Relaxed structures: Fm-3m Pd(100) on Pca21 Bi2MoO6(100)

12 cells of Pd(100) on 1 of Bi2MoO6(100), with [011] along [001]; the film is strained by −0.7% and −2.1% in the plane and +2.2% along its normal. The learned potential PET-MAD placed the film on the substrate, for up to three pairs of terminations. DFT then relaxed up to 6 Å on each side of the interface, with the rest of the substrate held and the rest of the film rigid, and the same atoms of each slab alone.

The interface (28 Bi, 14 Mo, 84 O and 72 Pd atoms), relaxed in r2SCAN+rVV10:
198
Lattice="5.4732 0 0 0 16.1837 0 0 0 44.8" pbc="T T F"
O 1.388 3.936 7.155
O 3.586 8.004 7.236
O 0.902 16.088 7.268
O 3.848 11.896 7.618
O 0.733 13.335 7.571
O 3.807 5.182 7.849
Bi 5.079 6.893 8.063
Bi 2.241 14.816 8.134
Mo 2.512 4.048 8.434
Mo 5.298 12.094 8.521
Bi 0.128 1.257 8.725
Bi 2.868 9.384 8.73
O 0.443 10.417 8.697
O 2.944 2.338 8.771
O 1.526 4.748 9.754
O 4.346 7.994 9.815
O 1.915 12.646 9.773
O 1.549 16.076 9.836
O 1.623 8.059 9.935
O 4.31 16.15 9.892
O 4.697 12.695 10.097
O 4.221 4.329 10.312
O 0.606 2.365 10.813
O 3.387 10.49 10.809
Bi 2.805 1.182 11.153
Bi 0.122 9.237 11.192
Mo 2.813 12.214 11.222
Mo 0.114 4.093 11.35
Bi 2.712 6.739 11.392
Bi 5.445 14.879 11.422
O 0.563 5.871 11.768
O 3.238 13.934 11.764
O 1.498 11.825 12.34
O 2.051 3.772 12.428
O 1.563 0.031 12.592
O 4.346 8.113 12.594
O 4.282 0.02 12.714
O 1.613 8.12 12.703
O 4.769 3.781 12.902
O 4.203 11.854 12.999
O 3.339 5.826 13.729
O 0.512 13.889 13.66
Bi 0.076 6.828 13.937
Bi 2.755 14.916 13.918
Mo 2.839 4.055 13.984
Bi 0.018 1.268 14.145
Bi 2.813 9.356 14.127
Mo 0.102 12.129 14.079
O 0.602 10.358 14.334
O 3.249 2.294 14.404
O 1.467 4.33 15.065
O 2.032 12.403 15.162
O 1.545 16.163 15.35
O 1.613 8.064 15.44
O 4.35 8.064 15.361
O 4.282 16.163 15.451
O 4.769 12.403 15.639
O 4.203 4.33 15.736
O 0.512 2.294 16.397
O 3.339 10.358 16.467
Bi 2.755 1.268 16.655
Bi 0.076 9.356 16.674
Mo 2.839 12.129 16.721
Mo 0.102 4.055 16.816
Bi 2.813 6.828 16.864
Bi 0.018 14.916 16.883
O 0.602 5.826 17.071
O 3.249 13.889 17.141
O 1.467 11.854 17.802
O 2.032 3.781 17.899
O 1.545 0.02 18.087
O 4.35 8.12 18.098
O 4.282 0.02 18.188
O 1.613 8.12 18.177
O 4.769 3.781 18.376
O 4.203 11.854 18.473
O 0.512 13.889 19.134
O 3.339 5.826 19.204
Bi 0.076 6.828 19.411
Bi 2.755 14.916 19.392
Mo 2.839 4.055 19.459
Bi 0.018 1.268 19.62
Bi 2.813 9.356 19.601
Mo 0.102 12.129 19.554
O 0.602 10.358 19.808
O 3.249 2.294 19.878
O 1.467 4.33 20.539
O 2.032 12.403 20.636
O 1.612 8.036 20.892
O 4.341 7.996 20.897
O 1.541 16.115 20.879
O 4.293 16.145 20.91
O 4.747 12.445 21.085
O 4.233 4.366 21.199
O 3.285 10.276 21.738
O 0.486 2.248 21.777
Bi 2.744 1.274 22.157
Bi 0.03 9.385 22.17
Mo 2.867 12.037 22.182
Mo 0.105 3.987 22.28
Bi 2.807 6.929 22.35
Bi 0.054 15.026 22.365
O 0.614 5.742 22.753
O 3.277 13.746 22.858
O 2.059 3.603 23.265
O 1.569 11.632 23.293
O 4.211 0.084 23.617
O 1.527 8.214 23.605
O 4.42 11.409 23.586
O 1.479 0.101 23.684
O 4.732 3.552 23.767
O 4.287 8.201 23.753
O 0.744 13.69 24.605
O 3.521 5.625 24.733
Mo 2.779 4.003 24.867
Bi 0.182 6.784 24.885
Mo 5.416 12.138 24.913
Bi 2.869 14.896 24.892
Bi 2.796 9.455 25.144
Bi 5.453 1.367 25.194
O 3.311 2.346 25.54
O 0.749 10.642 25.615
O 1.233 4.402 25.665
O 3.909 12.73 25.734
O 2.088 7.694 26.11
O 4.785 15.751 26.128
Pd 3.545 7.55 27.63
Pd 0.792 15.632 27.639
Pd 0.706 2.158 27.749
Pd 3.426 2.213 27.684
Pd 0.722 4.846 27.663
Pd 3.475 4.863 27.703
Pd 0.708 7.6 27.709
Pd 0.709 10.307 27.699
Pd 3.471 10.253 27.73
Pd 3.417 12.933 27.722
Pd 0.696 12.955 27.703
Pd 3.427 15.688 27.75
Pd 2.091 0.834 29.716
Pd 4.823 0.846 29.711
Pd 2.105 3.539 29.726
Pd 4.833 3.544 29.718
Pd 2.122 6.232 29.689
Pd 4.869 6.238 29.657
Pd 2.103 8.932 29.703
Pd 4.846 8.922 29.706
Pd 2.096 11.631 29.731
Pd 4.837 11.623 29.746
Pd 2.102 14.33 29.684
Pd 4.842 14.324 29.714
Pd 0.732 2.195 31.688
Pd 3.469 2.196 31.706
Pd 0.742 4.896 31.694
Pd 3.485 4.902 31.687
Pd 0.746 7.581 31.677
Pd 3.487 7.582 31.685
Pd 0.739 10.279 31.706
Pd 3.474 10.277 31.696
Pd 0.741 12.989 31.696
Pd 3.471 12.984 31.703
Pd 0.739 15.679 31.696
Pd 3.472 15.678 31.685
Pd 2.109 0.845 33.675
Pd 4.846 0.845 33.675
Pd 2.109 3.542 33.675
Pd 4.846 3.542 33.675
Pd 2.109 6.24 33.675
Pd 4.846 6.24 33.675
Pd 2.109 8.937 33.675
Pd 4.846 8.937 33.675
Pd 2.109 11.634 33.675
Pd 4.846 11.634 33.675
Pd 2.109 14.331 33.675
Pd 4.846 14.331 33.675
Pd 0.737 2.188 35.654
Pd 3.473 2.188 35.654
Pd 0.737 4.885 35.654
Pd 3.473 4.885 35.654
Pd 0.737 7.582 35.654
Pd 3.473 7.582 35.654
Pd 0.737 10.279 35.654
Pd 3.473 10.279 35.654
Pd 0.737 12.977 35.654
Pd 3.473 12.977 35.654
Pd 0.737 15.674 35.654
Pd 3.473 15.674 35.654
Pd 2.105 0.84 37.621
Pd 4.841 0.84 37.621
Pd 2.105 3.537 37.621
Pd 4.841 3.537 37.621
Pd 2.105 6.234 37.621
Pd 4.841 6.234 37.621
Pd 2.105 8.932 37.621
Pd 4.841 8.932 37.621
Pd 2.105 11.629 37.621
Pd 4.841 11.629 37.621
Pd 2.105 14.326 37.621
Pd 4.841 14.326 37.621

The strained slab of Fm-3m Pd(100) alone (72 Pd atoms), relaxed in r2SCAN+rVV10:
72
Lattice="5.4732 0 0 0 16.1837 0 0 0 23.04" pbc="T T F"
Pd 0.808 2.229 6.59
Pd 3.546 2.236 6.589
Pd 0.806 4.925 6.593
Pd 3.544 4.933 6.59
Pd 0.816 7.624 6.59
Pd 3.555 7.632 6.591
Pd 0.808 10.324 6.591
Pd 3.547 10.329 6.591
Pd 0.788 13.02 6.593
Pd 3.526 13.025 6.59
Pd 0.8 15.717 6.591
Pd 3.537 15.72 6.592
Pd 2.174 0.884 8.554
Pd 4.91 0.881 8.556
Pd 2.175 3.58 8.556
Pd 4.908 3.578 8.555
Pd 2.178 6.279 8.554
Pd 4.913 6.276 8.556
Pd 2.18 8.977 8.554
Pd 4.917 8.975 8.556
Pd 2.165 11.673 8.556
Pd 4.902 11.672 8.556
Pd 2.16 14.371 8.554
Pd 4.896 14.367 8.557
Pd 0.804 2.23 10.532
Pd 3.541 2.232 10.533
Pd 0.803 4.927 10.531
Pd 3.539 4.93 10.534
Pd 0.807 7.624 10.533
Pd 3.544 7.627 10.532
Pd 0.805 10.321 10.532
Pd 3.542 10.324 10.533
Pd 0.796 13.019 10.533
Pd 3.533 13.021 10.532
Pd 0.802 15.717 10.532
Pd 3.538 15.718 10.533
Pd 2.171 0.881 12.505
Pd 4.908 0.881 12.505
Pd 2.171 3.578 12.505
Pd 4.908 3.578 12.505
Pd 2.171 6.275 12.505
Pd 4.908 6.275 12.505
Pd 2.171 8.972 12.505
Pd 4.908 8.972 12.505
Pd 2.171 11.67 12.505
Pd 4.908 11.67 12.505
Pd 2.171 14.367 12.505
Pd 4.908 14.367 12.505
Pd 0.799 2.223 14.484
Pd 3.535 2.223 14.484
Pd 0.799 4.92 14.484
Pd 3.535 4.92 14.484
Pd 0.799 7.618 14.484
Pd 3.535 7.618 14.484
Pd 0.799 10.315 14.484
Pd 3.535 10.315 14.484
Pd 0.799 13.012 14.484
Pd 3.535 13.012 14.484
Pd 0.799 15.71 14.484
Pd 3.535 15.71 14.484
Pd 2.167 0.876 16.451
Pd 4.904 0.876 16.451
Pd 2.167 3.573 16.451
Pd 4.904 3.573 16.451
Pd 2.167 6.27 16.451
Pd 4.904 6.27 16.451
Pd 2.167 8.967 16.451
Pd 4.904 8.967 16.451
Pd 2.167 11.665 16.451
Pd 4.904 11.665 16.451
Pd 2.167 14.362 16.451
Pd 4.904 14.362 16.451

The interface (28 Bi, 14 Mo, 84 O and 72 Pd atoms), relaxed in r2SCAN+rVV10:
198
Lattice="5.4732 0 0 0 16.1837 0 0 0 44.8" pbc="T T F"
O 1.624 3.781 7.099
O 3.43 8.178 7.206
O 3.705 16.052 7.297
O 3.981 12.137 7.478
O 3.804 5.355 7.809
O 0.824 13.597 7.78
Bi 5.026 7.144 7.939
Bi 5.065 1.064 8.342
Mo 2.658 4.096 8.411
O 0.509 10.443 8.366
Mo 5.419 12.181 8.43
Bi 2.826 14.689 8.628
Bi 2.803 9.565 8.714
O 3.338 2.436 8.807
O 1.557 4.737 9.646
O 1.487 16.095 9.63
O 1.954 12.257 9.739
O 4.358 8.046 9.759
O 1.628 8.136 9.851
O 4.222 16.116 9.948
O 4.722 12.564 10.059
O 4.208 4.489 10.296
O 0.53 2.418 10.665
Bi 2.562 1.271 11.026
O 3.418 10.359 10.951
Bi 0.109 9.263 11.163
Mo 2.841 12.104 11.238
Mo 0.1 4.115 11.295
Bi 2.722 6.794 11.293
Bi 5.439 14.885 11.408
O 3.192 13.905 11.616
O 0.62 5.869 11.71
O 2.038 3.732 12.38
O 1.507 11.815 12.364
O 1.528 0.029 12.523
O 4.361 8.111 12.545
O 4.282 0.02 12.663
O 1.613 8.12 12.652
O 4.769 3.781 12.851
O 4.203 11.854 12.948
O 0.512 13.889 13.609
O 3.339 5.826 13.678
Mo 2.839 4.055 13.933
Bi 0.076 6.828 13.886
Bi 2.755 14.916 13.867
Mo 0.102 12.129 14.028
Bi 0.018 1.268 14.094
Bi 2.813 9.356 14.076
O 0.602 10.358 14.283
O 3.249 2.294 14.353
O 1.467 4.33 15.014
O 2.032 12.403 15.111
O 4.35 8.064 15.31
O 1.545 16.163 15.299
O 1.613 8.064 15.389
O 4.282 16.163 15.4
O 4.769 12.403 15.588
O 4.203 4.33 15.685
O 0.512 2.294 16.346
O 3.339 10.358 16.416
Bi 2.755 1.268 16.604
Bi 0.076 9.356 16.623
Mo 2.839 12.129 16.67
Mo 0.102 4.055 16.765
Bi 2.813 6.828 16.813
Bi 0.018 14.916 16.831
O 0.602 5.826 17.02
O 3.249 13.889 17.09
O 2.032 3.781 17.848
O 1.467 11.854 17.751
O 1.545 0.02 18.036
O 4.35 8.12 18.047
O 4.282 0.02 18.137
O 1.613 8.12 18.126
O 4.769 3.781 18.325
O 4.203 11.854 18.422
O 0.512 13.889 19.083
O 3.339 5.826 19.153
Bi 2.755 14.916 19.341
Mo 2.839 4.055 19.407
Bi 0.076 6.828 19.36
Mo 0.102 12.129 19.503
Bi 0.018 1.268 19.569
Bi 2.813 9.356 19.55
O 3.249 2.294 19.827
O 0.602 10.358 19.757
O 1.467 4.33 20.488
O 2.032 12.403 20.585
O 1.53 16.151 20.743
O 4.337 8.011 20.826
O 1.6 8.05 20.858
O 4.293 16.164 20.937
O 4.758 12.402 21.043
O 4.244 4.369 21.186
O 0.53 2.257 21.748
O 3.307 10.277 21.715
Bi 2.718 1.264 22.083
Bi 0.041 9.408 22.06
Mo 2.87 12.058 22.12
Mo 0.082 3.968 22.305
Bi 2.822 6.924 22.29
Bi 0.042 14.976 22.354
O 3.299 13.73 22.726
O 0.613 5.721 22.807
O 2.015 3.55 23.33
O 1.58 11.688 23.27
O 1.652 16.053 23.395
O 1.594 8.245 23.607
O 4.315 8.207 23.602
O 4.439 11.441 23.579
O 4.662 3.512 23.738
O 4.361 16.148 23.852
O 3.602 5.744 24.593
O 0.588 13.722 24.71
Mo 2.723 4.187 24.84
Bi 0.149 6.857 24.895
Mo 0.004 12.042 24.903
Bi 2.793 14.912 24.853
Bi 2.885 9.439 24.992
Bi 5.395 1.244 25.59
O 0.949 10.652 25.617
O 1.234 4.763 25.664
O 3.26 2.857 25.875
O 1.844 0.309 25.965
O 4.15 12.212 26.087
O 2.346 7.772 26.175
Pd 4.058 7.884 27.455
Pd 4.118 16.071 27.646
Pd 4.085 2.583 27.841
Pd 1.243 5.225 27.774
Pd 3.997 5.248 27.842
Pd 1.17 7.949 27.833
Pd 3.937 10.59 27.762
Pd 1.231 10.654 27.759
Pd 1.297 13.315 27.815
Pd 4.014 13.416 27.809
Pd 1.307 2.537 27.874
Pd 1.315 15.963 27.869
Pd 2.635 9.291 29.736
Pd 5.341 9.286 29.747
Pd 2.702 1.195 29.812
Pd 5.406 1.209 29.819
Pd 2.66 3.918 29.832
Pd 5.404 3.912 29.837
Pd 2.644 6.615 29.758
Pd 5.368 6.611 29.772
Pd 2.634 11.982 29.795
Pd 5.376 11.986 29.795
Pd 2.728 14.686 29.791
Pd 5.439 14.702 29.798
Pd 1.282 7.958 31.736
Pd 1.304 2.559 31.786
Pd 4.038 2.563 31.799
Pd 1.291 5.272 31.793
Pd 4.027 5.274 31.776
Pd 4.017 7.961 31.764
Pd 1.276 10.637 31.776
Pd 4.012 10.641 31.757
Pd 1.305 13.34 31.779
Pd 4.043 13.335 31.781
Pd 1.318 16.039 31.777
Pd 4.054 16.037 31.775
Pd 2.665 1.21 33.758
Pd 5.402 1.21 33.758
Pd 2.665 3.908 33.758
Pd 5.402 3.908 33.758
Pd 2.665 6.605 33.758
Pd 5.402 6.605 33.758
Pd 2.665 9.302 33.758
Pd 5.402 9.302 33.758
Pd 2.665 11.999 33.758
Pd 5.402 11.999 33.758
Pd 2.665 14.697 33.758
Pd 5.402 14.697 33.758
Pd 1.293 2.553 35.736
Pd 4.029 2.553 35.736
Pd 1.293 5.25 35.736
Pd 4.029 5.25 35.736
Pd 1.293 7.947 35.736
Pd 4.029 7.947 35.736
Pd 1.293 10.645 35.736
Pd 4.029 10.645 35.736
Pd 1.293 13.342 35.736
Pd 4.029 13.342 35.736
Pd 1.293 16.039 35.736
Pd 4.029 16.039 35.736
Pd 2.661 1.205 37.703
Pd 5.397 1.205 37.703
Pd 2.661 3.902 37.703
Pd 5.397 3.902 37.703
Pd 2.661 6.6 37.703
Pd 5.397 6.6 37.703
Pd 2.661 9.297 37.703
Pd 5.397 9.297 37.703
Pd 2.661 11.994 37.703
Pd 5.397 11.994 37.703
Pd 2.661 14.692 37.703
Pd 5.397 14.692 37.703

The interface (28 Bi, 14 Mo, 84 O and 72 Pd atoms), relaxed in r2SCAN+rVV10:
198
Lattice="5.4732 0 0 0 16.1837 0 0 0 46.08" pbc="T T F"
O 0.641 2.631 7.024
O 3.973 4.407 7.07
Mo 5.419 3.985 7.923
Bi 2.608 1.427 7.96
O 0.845 5.534 8.116
Bi 2.945 6.802 8.154
O 1.353 0.148 9.029
O 2.049 3.17 9.169
O 4.317 8.051 9.231
O 3.936 0.397 9.296
O 1.659 8 9.307
O 4.774 3.413 9.513
O 4.006 11.87 9.678
O 0.697 13.583 9.821
O 3.322 5.587 9.888
Bi 2.605 14.966 10.292
Bi 0.158 6.933 10.508
Bi 5.423 1.206 10.646
Mo 2.899 3.902 10.628
Bi 2.876 9.364 10.63
Mo 5.433 12.153 10.614
O 0.657 10.473 10.772
O 3.328 2.275 11.26
O 1.552 4.372 11.635
O 2 12.529 11.785
O 4.366 8.083 11.94
O 1.579 16.036 11.856
O 1.621 8.087 11.999
O 4.278 16.048 12.001
O 4.264 4.445 12.238
O 4.766 12.605 12.215
O 3.389 10.415 12.936
O 0.501 2.339 12.953
Bi 2.804 1.132 13.245
Bi 0.058 9.381 13.258
Mo 2.824 12.169 13.276
Mo 0.102 4.055 13.404
Bi 2.813 6.828 13.452
Bi 0.018 14.916 13.47
O 0.602 5.826 13.659
O 3.249 13.889 13.729
O 1.467 11.854 14.389
O 2.032 3.781 14.486
O 1.545 0.02 14.674
O 4.35 8.12 14.686
O 4.282 0.02 14.776
O 1.613 8.12 14.764
O 4.769 3.781 14.964
O 4.203 11.854 15.061
O 0.512 13.889 15.722
O 3.339 5.826 15.791
Mo 2.839 4.055 16.046
Bi 0.076 6.828 15.998
Bi 2.755 14.916 15.98
Mo 0.102 12.129 16.141
Bi 0.018 1.268 16.207
Bi 2.813 9.356 16.189
O 0.602 10.358 16.396
O 3.249 2.294 16.466
O 1.467 4.33 17.127
O 2.032 12.403 17.224
O 4.35 8.064 17.423
O 1.545 16.163 17.412
O 1.613 8.064 17.502
O 4.282 16.163 17.513
O 4.769 12.403 17.701
O 4.203 4.33 17.798
O 0.512 2.294 18.459
O 3.339 10.358 18.529
Bi 2.755 1.268 18.717
Bi 0.076 9.356 18.736
Mo 2.839 12.129 18.783
Mo 0.102 4.055 18.878
Bi 2.813 6.828 18.926
Bi 0.018 14.916 18.944
O 0.602 5.826 19.133
O 3.249 13.889 19.203
O 1.467 11.854 19.864
O 2.032 3.781 19.961
O 1.545 0.02 20.149
O 4.282 0.02 20.25
O 1.613 8.12 20.239
O 4.35 8.12 20.16
O 4.769 3.781 20.438
O 4.203 11.854 20.535
O 0.512 13.889 21.196
O 3.339 5.826 21.266
Bi 2.713 14.802 21.429
Mo 2.831 4.04 21.525
Bi 0.035 6.833 21.477
Bi 2.799 9.377 21.643
Bi 0.026 1.119 21.732
Mo 0.073 12.164 21.655
O 3.235 2.316 21.983
O 0.683 10.446 21.97
O 1.44 4.378 22.583
O 4.351 8.114 22.931
O 1.948 12.703 22.905
O 1.529 15.985 22.927
O 1.631 8.122 22.989
O 4.66 12.474 23.119
O 4.278 15.954 23.064
O 4.243 4.386 23.227
O 0.465 2.248 23.906
O 3.289 10.406 24.159
Bi 2.743 0.993 24.311
Mo 0.126 4.006 24.267
Bi 0.141 9.417 24.301
Bi 2.889 7.022 24.411
Mo 2.649 12.074 24.45
Bi 5.425 14.733 24.525
O 0.593 5.782 24.789
O 2.162 3.724 25.114
O 3.574 13.298 25.335
O 1.23 11.798 25.417
O 1.394 16.091 25.638
O 4.373 8.138 25.677
O 1.595 8.198 25.685
O 4.773 3.673 25.823
O 4.208 16.044 25.773
Mo 2.864 3.905 26.718
Bi 0.246 6.92 26.724
Bi 0.061 1.085 26.872
O 3.468 5.625 27.018
O 3.283 2.192 27.288
O 1.338 4.064 27.676
Pd 3.733 -0.001 29.13
Pd 0.988 8.171 29.145
Pd 3.721 8.182 29.132
Pd 0.989 10.835 29.148
Pd 0.984 13.515 29.149
Pd 3.721 13.516 29.132
Pd 3.706 5.502 29.169
Pd 3.725 10.841 29.162
Pd 0.997 16.166 29.165
Pd 0.937 2.678 29.301
Pd 3.721 2.733 29.275
Pd 0.948 5.487 29.256
Pd 2.357 9.497 31.148
Pd 5.093 9.492 31.145
Pd 2.355 12.178 31.134
Pd 5.088 12.177 31.135
Pd 5.086 14.854 31.149
Pd 2.356 1.346 31.209
Pd 5.093 1.356 31.202
Pd 2.333 4.1 31.22
Pd 5.035 4.092 31.213
Pd 2.357 6.816 31.185
Pd 5.082 6.801 31.165
Pd 2.36 14.85 31.152
Pd 0.985 8.146 33.144
Pd 3.725 8.148 33.143
Pd 0.984 10.833 33.134
Pd 3.722 10.834 33.139
Pd 0.982 13.511 33.137
Pd 3.721 13.511 33.146
Pd 0.989 0.013 33.157
Pd 3.726 0.015 33.151
Pd 0.971 2.729 33.161
Pd 3.708 2.728 33.168
Pd 0.968 5.447 33.155
Pd 3.707 5.446 33.168
Pd 2.349 1.384 35.131
Pd 5.086 1.384 35.131
Pd 2.349 4.082 35.131
Pd 5.086 4.082 35.131
Pd 2.349 6.779 35.131
Pd 5.086 6.779 35.131
Pd 2.349 9.476 35.131
Pd 5.086 9.476 35.131
Pd 2.349 12.174 35.131
Pd 5.086 12.174 35.131
Pd 2.349 14.871 35.131
Pd 5.086 14.871 35.131
Pd 0.976 0.03 37.11
Pd 3.713 0.03 37.11
Pd 0.976 2.727 37.11
Pd 3.713 2.727 37.11
Pd 0.976 5.424 37.11
Pd 3.713 5.424 37.11
Pd 0.976 8.122 37.11
Pd 3.713 8.122 37.11
Pd 0.976 10.819 37.11
Pd 3.713 10.819 37.11
Pd 0.976 13.516 37.11
Pd 3.713 13.516 37.11
Pd 2.345 1.379 39.077
Pd 5.081 1.379 39.077
Pd 2.345 4.077 39.077
Pd 5.081 4.077 39.077
Pd 2.345 6.774 39.077
Pd 5.081 6.774 39.077
Pd 2.345 9.471 39.077
Pd 5.081 9.471 39.077
Pd 2.345 12.168 39.077
Pd 5.081 12.168 39.077
Pd 2.345 14.866 39.077
Pd 5.081 14.866 39.077

The slab of Pca21 Bi2MoO6(100) alone (28 Bi, 14 Mo and 84 O atoms), relaxed in r2SCAN+rVV10:
126
Lattice="5.4732 0 0 0 16.1837 0 0 0 34.56" pbc="T T F"
O 0.641 2.631 6.844
O 3.973 4.407 6.89
Mo 5.419 3.985 7.742
Bi 2.608 1.427 7.78
O 0.845 5.534 7.936
Bi 2.945 6.802 7.974
O 1.353 0.148 8.849
O 2.049 3.17 8.989
O 3.936 0.397 9.116
O 1.659 8 9.127
O 4.317 8.051 9.051
O 4.774 3.413 9.333
O 4.006 11.87 9.498
O 0.697 13.583 9.641
O 3.322 5.587 9.708
Bi 2.605 14.966 10.112
Bi 0.158 6.933 10.328
Mo 2.899 3.902 10.448
Bi 2.876 9.364 10.449
Mo 5.433 12.153 10.434
Bi 5.423 1.206 10.465
O 0.657 10.473 10.592
O 3.328 2.275 11.079
O 1.552 4.372 11.455
O 2 12.529 11.604
O 1.579 16.036 11.676
O 1.621 8.087 11.819
O 4.366 8.083 11.76
O 4.278 16.048 11.82
O 4.766 12.605 12.035
O 4.264 4.445 12.058
O 0.501 2.339 12.772
O 3.389 10.415 12.756
Bi 2.804 1.132 13.065
Bi 0.058 9.381 13.078
Mo 2.824 12.169 13.095
Mo 0.102 4.055 13.224
Bi 2.813 6.828 13.271
Bi 0.018 14.916 13.29
O 0.602 5.826 13.478
O 3.249 13.889 13.548
O 1.467 11.854 14.209
O 2.032 3.781 14.306
O 1.545 0.02 14.494
O 4.35 8.12 14.505
O 4.282 0.02 14.595
O 1.613 8.12 14.584
O 4.769 3.781 14.784
O 4.203 11.854 14.88
O 0.512 13.889 15.541
O 3.339 5.826 15.611
Bi 0.076 6.828 15.818
Bi 2.755 14.916 15.8
Mo 2.839 4.055 15.866
Bi 0.018 1.268 16.027
Bi 2.813 9.356 16.009
Mo 0.102 12.129 15.961
O 0.602 10.358 16.216
O 3.249 2.294 16.285
O 1.467 4.33 16.946
O 2.032 12.403 17.043
O 4.35 8.064 17.243
O 1.545 16.163 17.231
O 1.613 8.064 17.321
O 4.282 16.163 17.333
O 4.769 12.403 17.521
O 4.203 4.33 17.618
O 0.512 2.294 18.279
O 3.339 10.358 18.348
Bi 2.755 1.268 18.537
Bi 0.076 9.356 18.555
Mo 2.839 12.129 18.603
Mo 0.102 4.055 18.698
Bi 2.813 6.828 18.746
Bi 0.018 14.916 18.764
O 0.602 5.826 18.953
O 3.249 13.889 19.022
O 1.467 11.854 19.683
O 2.032 3.781 19.78
O 1.545 0.02 19.968
O 4.35 8.12 19.98
O 4.282 0.02 20.07
O 1.613 8.12 20.058
O 4.769 3.781 20.258
O 4.203 11.854 20.355
O 0.512 13.889 21.016
O 3.339 5.826 21.085
Mo 2.826 4.059 21.345
Bi 0.044 6.851 21.289
Bi 2.701 14.786 21.279
Bi 0.054 1.091 21.48
Bi 2.779 9.379 21.484
Mo 0.084 12.153 21.472
O 3.228 2.341 21.787
O 0.645 10.407 21.786
O 1.512 4.444 22.505
O 2.012 12.591 22.546
O 1.621 8.098 22.813
O 4.342 8.096 22.753
O 1.521 15.974 22.767
O 4.717 12.509 22.948
O 4.303 15.997 22.884
O 4.271 4.367 23.142
O 0.585 2.265 23.486
O 3.373 10.469 24.028
Bi 2.685 1.177 24.073
Mo 0.155 3.88 24.13
Bi 0.135 9.34 24.138
Bi 2.88 6.931 24.237
Mo 2.673 12.138 24.166
Bi 5.369 14.963 24.431
O 0.605 5.566 24.861
O 3.432 13.552 24.947
O 1.235 11.864 25.086
O 2.049 3.373 25.236
O 4.383 7.986 25.447
O 1.197 0.391 25.456
O 1.561 8.03 25.518
O 4.787 3.168 25.592
O 4.087 0.138 25.692
O 3.599 5.514 26.607
Bi 0.187 6.771 26.595
Bi 5.325 1.387 26.789
Mo 2.692 3.969 26.815
O 3.381 2.62 27.725
O 1.244 4.416 27.654
